Relaxed crystal structures

Li4CrCl6F (F-43m), relaxed in r2SCAN+U:
{"group": "F-43m", "cell": {"a": 10.055}, "sites": [["Li", "16e", 0.3568, 0.3568, 0.3568], ["Cr", "4a", 0, 0, 0], ["Cl", "24f", 0.2352, 0, 0], ["F", "4c", 0.25, 0.25, 0.25]]}

Li2CrCl4 (Imma), relaxed in r2SCAN+U:
{"group": "Imma", "cell": {"a": 7.194, "b": 7.218, "c": 11.04}, "sites": [["Li", "4e", 0, 0.25, 0.1425], ["Li", "4d", 0.25, 0.25, 0.75], ["Cr", "4b", 0, 0, 0.5], ["Cl", "8h", 0, -0.0142, 0.257], ["Cl", "8i", 0.2677, 0.25, -0.0026]]}

Li2CrCl3F (C2/m), relaxed in r2SCAN+U:
{"group": "C2/m", "cell": {"a": 13.13, "b": 6.874, "c": 6.815, "beta": 124.52}, "sites": [["Li", "2a", 0, 0, 0], ["Li", "2c", 0, 0, 0.5], ["Li", "4i", 0.3656, 0, 0.5345], ["Cr", "4e", 0.25, 0.25, 0], ["F", "4i", 0.2613, 0, 0.1741], ["Cl", "4i", 0.2348, 0, 0.67], ["Cl", "8j", 0.5274, 0.2512, 0.7812]]}

Li2CrCl4 (Fdd2), relaxed in r2SCAN+U:
{"group": "Fdd2", "cell": {"a": 13.008, "b": 12.789, "c": 7.187}, "sites": [["Li", "16b", 0.158, 0.9588, 0.495], ["Cr", "8a", 0, 0, 0.0117], ["Cl", "16b", 0.1819, 0.1373, 0.0195], ["Cl", "16b", 0.1801, 0.1383, 0.4959]]}

LiCrCl2F2 (P-421m), relaxed in r2SCAN+U:
{"group": "P-42_1m", "cell": {"a": 4.936, "c": 7.758}, "sites": [["Li", "2b", 0, 0, 0.5], ["Cr", "2c", 0, 0.5, 0.0845], ["F", "4e", 0.2774, 0.7774, 0.0715], ["Cl", "4e", 0.2707, 0.7707, 0.6927]]}

LiCrCl2F (C2/c), relaxed in r2SCAN+U:
{"group": "C2/c", "cell": {"a": 6.783, "b": 10.529, "c": 6.711, "beta": 130.51}, "sites": [["Li", "4d", 0.25, 0.25, 0.5], ["Cr", "4a", 0, 0, 0], ["F", "4e", 0, 0.1076, 0.25], ["Cl", "8f", 0.3112, 0.1366, 0.8451]]}

LiCrCl2F (Pmmm), relaxed in r2SCAN+U:
{"group": "Pmmm", "cell": {"a": 3.816, "b": 4.812, "c": 9.263}, "sites": [["Li", "1a", 0, 0, 0], ["Li", "1f", 0.5, 0.5, 0], ["Cr", "1c", 0, 0, 0.5], ["Cr", "1h", 0.5, 0.5, 0.5], ["Cl", "2r", 0, 0.5, 0.1816], ["Cl", "2s", 0.5, 0, 0.3374], ["F", "1b", 0.5, 0, 0], ["F", "1g", 0, 0.5, 0.5]]}

Li2CrCl2F2 (Fdd2), relaxed in r2SCAN+U:
{"group": "Fdd2", "cell": {"a": 11.449, "b": 12.358, "c": 6.258}, "sites": [["Li", "16b", 0.1193, 0.939, 0.563], ["Cr", "8a", 0, 0, 0.0254], ["F", "16b", 0.2481, 0.1481, 0.0351], ["Cl", "16b", 0.2484, 0.1062, 0.5306]]}

Li2CrCl2F2 (Fdd2), relaxed in r2SCAN+U:
{"group": "Fdd2", "cell": {"a": 12.948, "b": 10.981, "c": 6.313}, "sites": [["Li", "16b", 0.1431, 0.0102, 0.563], ["Cr", "8a", 0, 0, -0.0102], ["F", "16b", 0.321, 0.1521, 0.0185], ["Cl", "16b", 0.3091, 0.1152, 0.5146]]}
